Relaxed structures from a DFT study of interstitial H in amorphous InGaZnO4

They can include metastable forms and reference structures, such as a clean host or a free molecule. Learned potentials proposed many of the starting structures, and made any amorphous part.

A periodic cell (Ga24HIn24O96Zn24, charge +1), relaxed in r2SCAN:
169
Lattice="12.9591 0 0 0 12.9591 0 0 0 12.9591" pbc="T T T"
O 7.569 0.495 0.142
Zn 1.354 10.202 0.248
O 10.427 0.622 0.267
O 3.368 5.721 0.278
In 5.408 6.145 0.412
In 10.236 2.654 0.589
In 12.144 6.955 0.887
O 7.504 6.731 1.03
O 0.452 0.944 1.14
Zn 8.677 8.341 1.075
O 10.694 8.591 1.107
Zn 11.849 12.724 1.148
O 2.912 9.637 1.163
O 12.714 10.965 1.231
O 9.538 4.481 1.29
O 6.684 2.599 1.572
In 2.523 4.28 1.556
In 4.411 11.061 1.595
O 3.492 12.917 1.632
O 6.142 9.57 1.723
O 8.96 11.386 1.651
Ga 7.107 0.856 1.911
H 10.802 9.027 1.968
O 3.999 2.934 2.054
Zn 1.645 12.644 2.112
O 0.889 7.036 2.188
O 0.626 3.98 2.396
O 5.638 5.405 2.361
Ga 7.377 10.828 2.36
O 6.183 12.291 2.418
O 10.963 2.501 2.601
Ga 5.609 3.573 2.692
In 2.35 8.368 2.662
Ga 3.676 1.33 2.852
O 11.539 6.024 2.853
Ga 7.681 6.423 2.894
O 8.952 7.807 2.959
O 8.495 0.935 3.123
In 12.914 2.07 3.062
O 4.197 7.652 3.155
Ga 12.588 10.848 3.178
Zn 9.836 12.458 3.214
O 11.71 12.48 3.151
In 10.223 4.335 3.277
Ga 0.442 5.602 3.251
O 1.438 11.143 3.299
O 1.925 1.271 3.485
O 2.801 5.215 3.547
Zn 10.666 7.664 3.713
O 11.902 9.273 3.841
O 4.215 10.709 3.815
O 8.327 4.976 3.86
Ga 4.548 5.959 3.89
In 5.543 9.04 3.891
O 7.311 10.151 4.037
O 5.06 1.313 4.096
O 6.557 7.118 4.232
Zn 5.153 12.327 4.441
O 5.386 4.129 4.496
O 1.94 8.855 4.658
Ga 2.428 10.801 4.907
In 8.057 1.035 5.089
O 12.924 1.719 5.143
O 0.495 5.518 5.08
O 9.444 12.059 5.176
O 10.877 4.001 5.328
Zn 7.194 4.512 5.316
Ga 1.739 1.138 5.433
O 3.023 12.603 5.37
In 2.374 4.722 5.613
O 11.098 7.12 5.561
Zn 8.127 10.7 5.612
In 12.868 8.91 5.738
O 6.719 12.45 5.74
O 4.022 6.218 5.753
In 4.87 2.531 5.932
O 2.753 2.684 5.864
Ga 11.815 5.428 5.935
Ga 7.132 7.677 5.916
O 0.55 10.922 5.862
O 7.083 2.65 6.021
O 5.691 8.805 6.121
Zn 11.445 2.284 6.217
In 3.055 8.077 6.337
O 8.541 8.821 6.421
O 9.575 1.452 6.585
O 3.263 10.175 6.626
O 6.997 5.981 6.697
Ga 10.149 7.941 6.93
Ga 9.931 12.56 6.884
O 1.117 7.864 7.088
O 11.323 9.312 7.218
O 1.351 0.344 7.258
Ga 0.131 11.859 7.338
O 4.73 0.996 7.446
In 3.337 12.165 7.439
Ga 5.241 5.923 7.479
Ga 6.286 12.783 7.499
O 4.778 4.108 7.558
Zn 8.091 2.393 7.711
O 2.034 5.016 7.696
O 12.13 5.457 7.723
O 11.521 12.728 7.692
O 8.7 11.639 7.94
O 12.393 2.438 8.14
O 4.218 7.418 8.054
In 5.216 9.44 8.107
O 9.566 6.825 8.222
O 5.267 11.476 8.185
Zn 8.539 9.755 8.411
O 7.148 0.935 8.643
Zn 8.035 5.681 8.589
In 0.822 6.521 8.601
Zn 1.31 1.692 8.657
Ga 3.282 4.131 8.681
O 8.37 3.814 8.877
Ga 12.147 4.064 8.889
O 0.125 11.005 9.047
Zn 11.839 9.519 9.084
O 6.162 6.055 9.239
O 6.991 8.995 9.16
Zn 11.586 0.967 9.289
O 2.906 2.468 9.317
O 2.704 12.319 9.398
In 4.833 1.518 9.563
Zn 8.503 12.916 9.614
O 9.833 1.379 9.841
O 12.287 7.693 9.778
O 9.907 9.269 9.85
O 4.061 9.42 9.892
O 10.788 4.405 10.116
Ga 9.376 3.135 10.243
O 0.434 4.63 10.153
O 3.843 5.087 10.204
In 10.328 7.014 10.185
In 4.052 7.355 10.19
Ga 1.097 12.016 10.241
O 2.014 6.993 10.34
O 0.313 0.786 10.429
Zn 5.854 4.576 10.457
Zn 7.02 7.591 10.466
O 5.962 2.712 10.739
O 8.46 6.367 10.771
O 4.983 12.938 10.841
In 3.85 11.213 10.86
Ga 9.026 10.12 11.234
O 8.133 11.786 11.154
Zn 0.572 7.669 11.327
In 2.198 5.063 11.545
Ga 12.035 4.812 11.626
O 1.851 11.303 11.732
O 5.461 7.597 11.795
O 8.8 3.214 11.978
Zn 6.367 12.436 11.968
O 10.353 11.051 12.12
O 10.796 6.205 12.217
In 0.634 1.918 12.262
O 6.525 4.767 12.322
O 8.034 9.056 12.332
O 11.911 3.126 12.353
Zn 6.824 2.769 12.479
O 0.404 5.866 12.476
O 5.173 10.93 12.541
O 2.085 3.278 12.614
In 8.592 5.375 12.637
O 0.085 8.721 12.747
Zn 6.087 9.239 12.694
Zn 11.604 9.965 12.917
Ga 9.133 12.337 12.901

A periodic cell (Ga24HIn24O96Zn24, charge +1), relaxed in HSE06:
169
Lattice="12.9591 0 0 0 12.9591 0 0 0 12.9591" pbc="T T T"
O 7.547 0.495 0.147
Zn 1.361 10.18 0.228
O 10.408 0.63 0.295
O 3.379 5.701 0.257
In 5.413 6.132 0.4
In 10.257 2.661 0.581
In 12.171 6.954 0.88
O 7.508 6.714 1.046
O 0.446 0.957 1.146
Zn 8.691 8.327 1.062
O 10.714 8.574 1.105
O 2.896 9.645 1.196
O 12.737 10.972 1.231
Zn 11.847 12.735 1.167
O 9.547 4.474 1.276
In 2.537 4.276 1.533
O 6.667 2.6 1.58
In 4.393 11.061 1.6
O 3.48 12.909 1.646
O 6.11 9.586 1.729
O 8.922 11.394 1.655
Ga 7.106 0.864 1.916
H 10.795 8.998 1.97
O 3.985 2.926 2.051
Zn 1.633 12.651 2.132
O 0.897 7.052 2.194
O 5.58 5.408 2.347
O 0.652 3.988 2.372
Ga 7.342 10.839 2.359
O 6.167 12.308 2.419
O 10.993 2.53 2.585
Ga 5.588 3.583 2.68
In 2.348 8.378 2.685
O 11.563 6.016 2.835
Ga 3.67 1.328 2.855
Ga 7.716 6.455 2.906
O 8.985 7.823 2.95
O 8.479 0.935 3.142
In 12.935 2.106 3.061
O 11.679 12.441 3.144
Ga 0.474 5.601 3.242
O 4.182 7.665 3.193
Ga 12.587 10.837 3.172
Zn 9.809 12.439 3.224
In 10.234 4.344 3.261
O 1.423 11.156 3.327
O 1.923 1.279 3.488
O 2.781 5.213 3.543
Zn 10.7 7.652 3.712
O 8.345 4.992 3.848
O 4.215 10.715 3.821
Ga 4.518 5.958 3.881
In 5.53 9.047 3.903
O 11.92 9.267 3.861
O 7.283 10.165 4.035
O 5.034 1.315 4.107
O 6.576 7.142 4.218
Zn 5.172 12.328 4.433
O 5.38 4.131 4.484
O 1.941 8.863 4.669
Ga 2.426 10.805 4.918
In 8.052 1.037 5.098
O 12.931 1.723 5.129
O 0.496 5.492 5.067
O 9.444 12.041 5.187
O 10.884 3.996 5.309
Zn 7.189 4.516 5.288
Ga 1.743 1.147 5.435
O 3.008 12.604 5.388
In 2.375 4.729 5.618
O 11.078 7.089 5.561
Zn 8.161 10.662 5.591
O 4.005 6.226 5.748
O 6.723 12.476 5.744
In 12.882 8.929 5.754
In 4.867 2.535 5.928
O 2.758 2.697 5.854
Ga 11.822 5.416 5.924
Ga 7.13 7.677 5.91
O 0.56 10.919 5.898
O 7.077 2.654 6.012
O 5.696 8.801 6.125
Zn 11.447 2.281 6.203
In 3.057 8.08 6.343
O 8.549 8.801 6.421
O 9.568 1.441 6.57
O 3.259 10.169 6.627
O 6.994 5.984 6.681
Ga 10.154 7.914 6.929
Ga 9.927 12.555 6.886
O 1.123 7.85 7.076
O 11.329 9.28 7.219
O 1.353 0.357 7.265
Ga 0.134 11.879 7.349
In 3.335 12.158 7.436
O 4.726 1.012 7.46
O 4.768 4.122 7.546
Ga 5.255 5.925 7.484
Ga 6.268 12.8 7.493
Zn 8.081 2.388 7.707
O 2.03 5.02 7.694
O 12.138 5.45 7.712
O 11.523 12.748 7.673
O 8.74 11.621 7.962
O 12.396 2.447 8.149
O 4.237 7.418 8.056
In 5.23 9.441 8.106
O 5.261 11.47 8.137
O 9.566 6.836 8.248
Zn 8.55 9.741 8.427
O 7.163 0.92 8.63
Zn 8.054 5.659 8.572
In 0.817 6.521 8.59
Zn 1.311 1.701 8.663
Ga 3.283 4.143 8.673
O 8.397 3.8 8.873
Ga 12.15 4.072 8.89
Zn 11.836 9.52 9.081
O 0.101 11.03 9.057
O 6.191 6.031 9.228
O 6.99 8.987 9.155
Zn 11.594 0.97 9.284
O 2.91 2.483 9.313
O 2.701 12.302 9.386
In 4.806 1.514 9.575
Zn 8.515 12.905 9.61
O 12.276 7.687 9.765
O 9.845 1.369 9.855
O 9.906 9.273 9.884
O 4.078 9.425 9.886
O 10.799 4.386 10.121
O 0.434 4.649 10.149
Ga 9.391 3.124 10.245
O 3.837 5.106 10.192
In 10.322 7.033 10.204
In 4.031 7.373 10.185
Ga 1.1 12.02 10.242
O 2.009 6.998 10.323
O 0.326 0.788 10.449
Zn 7.008 7.567 10.45
Zn 5.838 4.572 10.462
O 5.93 2.705 10.742
O 8.473 6.386 10.81
O 4.992 12.909 10.804
In 3.844 11.207 10.854
O 8.14 11.791 11.168
Zn 0.549 7.648 11.313
Ga 9.027 10.129 11.263
In 2.201 5.065 11.535
Ga 12.043 4.814 11.621
O 1.861 11.285 11.713
O 5.445 7.588 11.789
O 8.807 3.212 11.976
Zn 6.358 12.42 11.966
O 10.825 6.209 12.207
O 10.344 11.053 12.155
In 0.635 1.924 12.275
O 6.531 4.764 12.32
O 11.924 3.13 12.352
O 8.022 9.076 12.353
Zn 6.829 2.762 12.472
O 0.418 5.862 12.474
O 5.148 10.928 12.544
O 2.083 3.281 12.593
In 8.588 5.362 12.643
O 0.083 8.718 12.73
Zn 6.072 9.237 12.698
Zn 11.608 9.971 12.946
Ga 9.119 12.348 12.914

A periodic cell (Ga24HIn24O96Zn24, charge +1), relaxed in r2SCAN:
169
Lattice="12.9591 0 0 0 12.9591 0 0 0 12.9591" pbc="T T T"
O 7.566 0.437 0.143
O 10.421 0.61 0.227
Zn 1.165 10.178 0.214
O 3.329 5.773 0.288
In 5.363 6.194 0.387
Zn 11.266 9.805 0.533
In 10.236 2.638 0.555
Zn 8.76 8.281 0.794
In 12.011 6.925 0.951
O 0.451 0.941 1.142
Zn 11.84 12.735 1.128
O 9.613 4.509 1.187
O 7.66 6.774 1.187
O 2.762 9.695 1.155
O 12.624 10.97 1.307
O 6.653 2.571 1.501
In 2.527 4.3 1.565
O 10.47 8.333 1.56
In 4.35 11.03 1.56
O 3.485 12.914 1.626
O 6.077 9.578 1.657
O 8.947 11.386 1.682
Ga 7.089 0.836 1.89
O 3.989 2.927 2.031
Zn 1.645 12.646 2.117
O 0.783 7.041 2.243
O 5.582 5.368 2.258
Ga 7.337 10.8 2.31
O 0.617 3.95 2.368
O 6.171 12.272 2.434
O 10.938 2.553 2.613
In 2.264 8.373 2.635
Ga 5.617 3.561 2.655
Ga 3.67 1.335 2.837
O 11.478 5.993 2.95
Ga 7.627 6.306 2.987
O 4.132 7.685 3.033
O 8.483 0.946 3.094
In 12.883 2.049 3.072
In 10.135 4.379 3.197
Ga 0.39 5.556 3.243
Ga 12.553 10.939 3.243
Zn 9.823 12.457 3.204
O 11.706 12.605 3.173
O 1.407 11.204 3.349
O 1.922 1.279 3.496
O 2.789 5.239 3.536
Zn 10.603 7.891 3.62
O 8.12 4.623 3.662
Ga 4.548 6.01 3.826
O 4.209 10.701 3.79
In 5.498 9.006 3.889
O 7.39 9.973 3.916
O 11.849 9.431 3.972
O 5.062 1.31 4.075
O 6.313 6.962 4.137
O 8.808 7.314 4.135
Zn 5.133 12.33 4.417
O 5.337 4.11 4.451
O 1.927 8.869 4.657
Ga 2.459 10.799 4.896
In 8.052 1.022 5.058
O 0.47 5.327 5.061
O 12.953 1.78 5.167
O 9.406 12.043 5.161
Zn 7.11 4.493 5.292
Ga 1.776 1.154 5.434
O 10.72 4.21 5.429
O 3.061 12.601 5.378
Zn 8.071 10.656 5.522
In 2.417 4.734 5.609
O 11.309 7.283 5.601
Ga 7.481 7.655 5.556
O 4.016 6.257 5.711
O 6.726 12.409 5.718
In 12.886 8.965 5.768
In 4.873 2.529 5.91
O 2.77 2.696 5.879
O 7.078 2.622 6.011
H 9.911 4.227 5.957
Ga 11.892 5.59 5.985
O 5.992 8.793 6.019
O 0.671 10.939 5.955
In 3.02 8.06 6.339
Zn 11.605 1.841 6.465
O 8.65 8.949 6.471
O 9.579 1.446 6.558
O 7.11 6.015 6.56
O 3.399 10.136 6.574
Ga 10.238 8.062 6.913
Ga 9.905 12.522 6.871
O 1.117 7.863 7.116
O 1.387 0.388 7.26
O 11.385 9.45 7.271
O 4.749 0.999 7.429
Ga 5.346 6.004 7.358
Ga 0.156 11.908 7.367
In 3.366 12.135 7.432
O 4.829 4.183 7.493
Ga 6.296 12.786 7.479
O 11.565 12.908 7.523
Zn 8.087 2.381 7.697
O 2.076 5.08 7.704
O 12.181 5.46 7.758
O 4.291 7.457 7.993
In 5.321 9.426 7.97
O 8.765 11.682 8.026
O 9.659 6.849 8.144
O 12.487 2.421 8.234
O 5.293 11.471 8.167
Zn 8.557 9.761 8.366
Zn 8.097 5.723 8.457
O 7.144 0.946 8.642
Zn 1.436 1.692 8.697
Ga 3.365 4.213 8.657
In 0.848 6.555 8.669
O 8.498 3.85 8.759
Ga 12.211 4.069 8.914
O 6.252 6.081 9.131
Zn 11.849 9.559 9.145
O 12.954 11.158 9.098
O 7.008 9.077 9.186
O 3.005 2.542 9.306
Zn 11.646 0.973 9.383
O 2.674 12.306 9.374
In 4.916 1.566 9.535
Zn 8.532 12.943 9.616
O 9.87 1.401 9.809
O 12.307 7.729 9.804
O 9.922 9.277 9.83
O 4.097 9.46 9.784
O 10.831 4.409 10.113
In 10.342 7.034 10.14
In 4.029 7.432 10.137
Ga 9.402 3.165 10.199
O 0.469 4.689 10.176
O 3.873 5.191 10.192
Ga 1.094 12.03 10.284
Zn 5.899 4.675 10.412
O 1.993 7.086 10.43
Zn 7.036 7.616 10.408
O 0.365 0.816 10.479
O 6.012 2.806 10.698
O 8.473 6.386 10.725
O 4.986 0.005 10.8
In 3.858 11.215 10.806
O 8.178 11.802 11.143
Ga 9.04 10.13 11.193
Zn 0.492 7.697 11.438
Ga 12.035 4.833 11.644
In 2.202 5.132 11.555
O 1.842 11.234 11.719
O 5.452 7.608 11.762
O 8.794 3.224 11.928
Zn 6.367 12.444 11.928
O 10.767 6.22 12.179
O 7.967 9.026 12.195
In 0.67 1.964 12.3
O 11.918 3.127 12.339
O 6.55 4.863 12.307
O 10.301 10.902 12.293
Zn 6.809 2.838 12.462
O 0.367 5.881 12.532
O 5.139 10.955 12.502
O 2.119 3.325 12.6
In 8.615 5.395 12.586
Zn 6.044 9.266 12.637
O 12.804 8.711 12.847
Ga 9.127 12.298 12.917

A periodic cell (Ga24HIn24O96Zn24, charge +1), relaxed in HSE06:
169
Lattice="12.9591 0 0 0 12.9591 0 0 0 12.9591" pbc="T T T"
O 7.542 0.439 0.15
Zn 1.175 10.167 0.208
O 10.403 0.612 0.253
O 3.334 5.753 0.264
In 5.358 6.166 0.358
In 10.255 2.638 0.542
Zn 11.292 9.81 0.521
Zn 8.773 8.272 0.79
In 12.032 6.935 0.938
O 0.442 0.954 1.153
O 9.617 4.49 1.169
O 7.685 6.76 1.188
O 2.747 9.701 1.193
Zn 11.836 12.742 1.151
O 12.642 10.973 1.308
O 6.639 2.574 1.509
O 10.492 8.33 1.541
In 2.538 4.305 1.553
In 4.333 11.029 1.569
O 3.472 12.905 1.64
O 6.049 9.596 1.666
O 8.908 11.395 1.689
Ga 7.087 0.846 1.899
O 3.977 2.923 2.019
Zn 1.634 12.654 2.143
O 5.551 5.378 2.238
O 0.795 7.05 2.238
Ga 7.301 10.817 2.315
O 0.641 3.962 2.362
O 6.154 12.294 2.438
O 10.969 2.572 2.595
Ga 5.594 3.576 2.637
In 2.262 8.377 2.661
Ga 3.664 1.337 2.834
O 11.492 5.992 2.923
Ga 7.652 6.336 2.992
O 8.467 0.95 3.116
In 12.903 2.083 3.074
O 4.119 7.705 3.078
In 10.153 4.384 3.168
Ga 0.403 5.564 3.231
Ga 12.547 10.929 3.24
Zn 9.796 12.444 3.214
O 11.675 12.57 3.171
O 1.388 11.222 3.383
O 1.922 1.291 3.499
O 2.801 5.236 3.529
Zn 10.619 7.892 3.611
O 8.161 4.665 3.663
Ga 4.549 6.021 3.822
O 4.204 10.707 3.798
In 5.486 9.017 3.91
O 7.355 9.998 3.922
O 11.864 9.424 3.987
O 5.032 1.313 4.086
O 6.318 6.965 4.123
O 8.804 7.363 4.127
O 5.344 4.109 4.434
Zn 5.139 12.334 4.414
O 1.92 8.873 4.668
Ga 2.452 10.798 4.909
O 0.485 5.331 5.045
In 8.05 1.019 5.072
O 0.002 1.78 5.156
O 9.399 12.034 5.175
Zn 7.113 4.489 5.266
Ga 1.784 1.163 5.437
O 10.738 4.226 5.395
O 3.045 12.6 5.398
Zn 8.091 10.634 5.518
In 2.427 4.743 5.6
O 11.311 7.272 5.604
Ga 7.476 7.656 5.552
O 4.008 6.267 5.709
O 6.725 12.433 5.725
In 12.887 8.969 5.783
In 4.873 2.533 5.905
O 2.779 2.711 5.865
H 9.932 4.232 5.92
O 7.075 2.622 6.004
Ga 11.912 5.587 5.971
O 5.996 8.788 6.022
O 0.682 10.922 6
In 3.017 8.06 6.345
Zn 11.627 1.821 6.473
O 7.111 6.015 6.546
O 8.655 8.933 6.481
O 9.575 1.436 6.552
O 3.399 10.124 6.574
Ga 10.242 8.041 6.914
Ga 9.903 12.521 6.876
O 1.119 7.85 7.109
O 1.385 0.398 7.267
O 11.386 9.421 7.278
O 4.742 1.014 7.442
Ga 5.356 6.007 7.356
Ga 0.161 11.919 7.38
In 3.364 12.124 7.43
O 4.825 4.195 7.48
Ga 6.275 12.802 7.475
O 11.568 12.912 7.509
Zn 8.079 2.374 7.696
O 2.078 5.082 7.692
O 12.19 5.445 7.742
O 4.304 7.457 7.994
In 5.327 9.422 7.971
O 8.802 11.666 8.043
O 5.286 11.463 8.125
O 12.487 2.421 8.249
O 9.663 6.853 8.167
Zn 8.111 5.704 8.434
Zn 8.565 9.747 8.379
O 7.152 0.931 8.634
Ga 3.366 4.221 8.644
Zn 1.436 1.697 8.705
In 0.843 6.549 8.657
O 8.511 3.836 8.76
Ga 12.211 4.071 8.913
O 6.276 6.062 9.121
Zn 11.84 9.562 9.147
O 12.931 11.18 9.112
O 7.003 9.071 9.181
O 3.009 2.552 9.297
Zn 11.655 0.968 9.392
O 2.667 12.278 9.362
In 4.893 1.558 9.547
Zn 8.537 12.931 9.613
O 9.879 1.39 9.821
O 12.297 7.72 9.793
O 4.109 9.457 9.785
O 9.918 9.28 9.862
O 10.841 4.386 10.116
In 4.014 7.439 10.13
Ga 9.413 3.151 10.198
O 0.467 4.7 10.168
O 3.868 5.199 10.179
In 10.335 7.053 10.156
Ga 1.095 12.029 10.287
Zn 5.889 4.663 10.407
O 1.992 7.079 10.409
Zn 7.025 7.599 10.395
O 0.378 0.814 10.503
O 5.983 2.794 10.701
O 8.485 6.411 10.764
In 3.849 11.202 10.803
O 4.985 12.937 10.772
Ga 9.034 10.137 11.218
O 8.178 11.807 11.158
Zn 0.479 7.673 11.419
In 2.201 5.127 11.541
Ga 12.04 4.832 11.639
O 1.849 11.215 11.704
O 5.436 7.598 11.759
O 8.801 3.22 11.922
Zn 6.352 12.428 11.931
O 10.788 6.218 12.171
O 7.959 9.049 12.22
In 0.672 1.965 12.317
O 11.931 3.128 12.338
O 6.56 4.857 12.299
O 10.287 10.909 12.317
Zn 6.818 2.83 12.455
O 0.376 5.878 12.524
O 5.112 10.949 12.506
O 2.11 3.329 12.589
In 8.618 5.382 12.587
Zn 6.032 9.262 12.646
O 12.815 8.707 12.829
Ga 9.111 12.306 12.932

A periodic cell (Ga24HIn24O96Zn24, charge -1), relaxed in r2SCAN:
169
Lattice="12.9591 0 0 0 12.9591 0 0 0 12.9591" pbc="T T T"
O 7.554 0.479 0.148
Zn 1.185 10.158 0.191
O 10.401 0.595 0.265
O 3.336 5.758 0.257
In 5.365 6.183 0.397
Zn 11.285 9.8 0.499
In 10.228 2.632 0.605
Zn 8.755 8.296 0.779
In 12.023 6.91 0.974
O 0.417 0.945 1.14
O 7.658 6.788 1.201
O 2.757 9.665 1.166
Zn 11.817 12.714 1.17
O 9.635 4.506 1.263
O 12.657 10.963 1.267
O 6.634 2.584 1.534
O 10.474 8.332 1.518
In 2.5 4.351 1.576
In 4.319 11.03 1.589
O 3.451 12.921 1.588
O 6.067 9.575 1.7
O 8.881 11.383 1.679
Ga 7.083 0.852 1.906
O 3.957 2.948 1.992
Zn 1.617 12.655 2.105
O 0.892 6.93 2.156
O 5.578 5.362 2.267
O 0.615 3.969 2.419
Ga 7.285 10.827 2.367
O 6.12 12.306 2.403
O 10.94 2.502 2.627
Ga 5.572 3.552 2.69
In 2.227 8.376 2.679
Ga 3.637 1.35 2.795
O 11.482 6.014 2.945
Ga 7.633 6.296 3
O 8.479 0.929 3.105
In 12.895 2.073 3.079
O 4.119 7.702 3.066
Ga 12.616 10.842 3.208
Zn 9.807 12.415 3.229
O 11.692 12.459 3.185
In 10.171 4.345 3.312
Ga 0.359 5.582 3.279
O 1.454 11.207 3.334
O 1.907 1.28 3.491
O 2.84 5.216 3.554
Zn 10.579 8.005 3.633
O 8.123 4.618 3.658
Ga 4.563 6.021 3.847
O 12.307 9.138 3.767
O 4.205 10.735 3.808
H 10.074 9.792 3.907
O 5.016 1.36 4.027
In 5.475 9.025 3.958
O 6.304 6.961 4.14
O 8.773 7.322 4.146
O 7.246 10.166 4.053
Zn 5.156 12.36 4.416
O 5.344 4.116 4.478
O 2.031 8.877 4.705
Ga 2.467 10.816 4.913
Zn 8.935 10.157 4.956
In 8.045 1.016 5.081
O 0.526 5.479 5.095
O 12.916 1.736 5.16
O 9.373 12.1 5.2
Zn 7.162 4.464 5.303
Ga 1.74 1.153 5.444
O 10.851 4.053 5.363
O 3.033 12.623 5.394
In 2.425 4.741 5.614
O 11.292 7.222 5.594
Ga 7.44 7.61 5.595
O 4.028 6.246 5.748
O 6.578 12.656 5.732
In 12.933 8.883 5.766
In 4.87 2.51 5.915
O 2.752 2.693 5.888
Ga 11.833 5.48 5.93
O 0.638 10.908 5.925
O 7.063 2.638 6.036
O 5.895 8.656 6.079
Zn 11.422 2.3 6.22
In 3.088 8.08 6.378
O 8.68 8.854 6.477
O 9.561 1.483 6.594
O 7.104 5.979 6.588
O 3.418 10.176 6.617
Ga 10.259 7.949 6.944
Ga 9.877 12.568 6.9
O 1.18 7.91 7.172
O 11.394 9.365 7.245
O 1.361 0.372 7.273
Ga 0.129 11.887 7.34
Ga 5.337 5.997 7.377
O 4.696 1.033 7.495
O 4.823 4.174 7.524
In 3.368 12.17 7.45
Ga 6.289 12.827 7.509
O 11.522 12.786 7.621
Zn 8.081 2.411 7.709
O 2.07 5.07 7.711
O 12.173 5.469 7.724
O 4.295 7.448 8.047
In 5.335 9.455 7.998
O 12.424 2.462 8.143
O 8.754 11.735 8.088
O 9.654 6.801 8.212
O 5.302 11.5 8.213
Zn 8.547 9.815 8.283
Zn 8.093 5.69 8.458
Zn 1.363 1.741 8.648
In 0.831 6.544 8.649
O 7.112 0.989 8.693
Ga 3.353 4.208 8.671
O 8.377 3.831 8.883
Ga 12.163 4.085 8.89
Zn 11.849 9.55 9.119
O 0.085 11.073 9.065
Zn 11.603 0.986 9.247
O 6.263 6.083 9.159
O 7.043 9.087 9.177
O 2.934 2.553 9.331
O 2.694 12.333 9.398
Zn 8.511 0.015 9.646
In 4.859 1.569 9.578
O 12.289 7.713 9.807
O 9.92 9.294 9.816
O 4.121 9.462 9.823
O 9.868 1.41 9.861
O 10.802 4.406 10.117
O 0.439 4.666 10.163
O 3.872 5.182 10.205
In 10.319 7.056 10.192
In 4.02 7.428 10.167
Ga 9.385 3.156 10.252
Ga 1.089 12.043 10.255
O 0.326 0.818 10.437
Zn 5.921 4.666 10.424
O 1.982 7.066 10.421
Zn 7.037 7.631 10.412
O 5.924 2.807 10.771
O 8.466 6.423 10.816
In 3.85 11.224 10.826
O 4.954 0.026 10.868
Ga 9.02 10.145 11.169
O 8.152 11.815 11.172
Zn 0.481 7.665 11.431
In 2.188 5.101 11.541
Ga 12.023 4.816 11.639
O 1.827 11.25 11.71
O 5.448 7.612 11.784
O 8.786 3.223 11.986
Zn 6.345 12.452 11.975
O 10.772 6.199 12.204
O 7.949 9.05 12.192
In 0.631 1.941 12.274
O 6.564 4.862 12.327
O 10.278 10.898 12.295
O 11.89 3.119 12.351
Zn 6.788 2.837 12.499
O 0.363 5.863 12.514
O 5.124 10.949 12.533
O 2.063 3.319 12.618
In 8.628 5.386 12.652
Zn 6.037 9.265 12.68
O 12.816 8.688 12.844
Ga 9.1 12.295 12.932
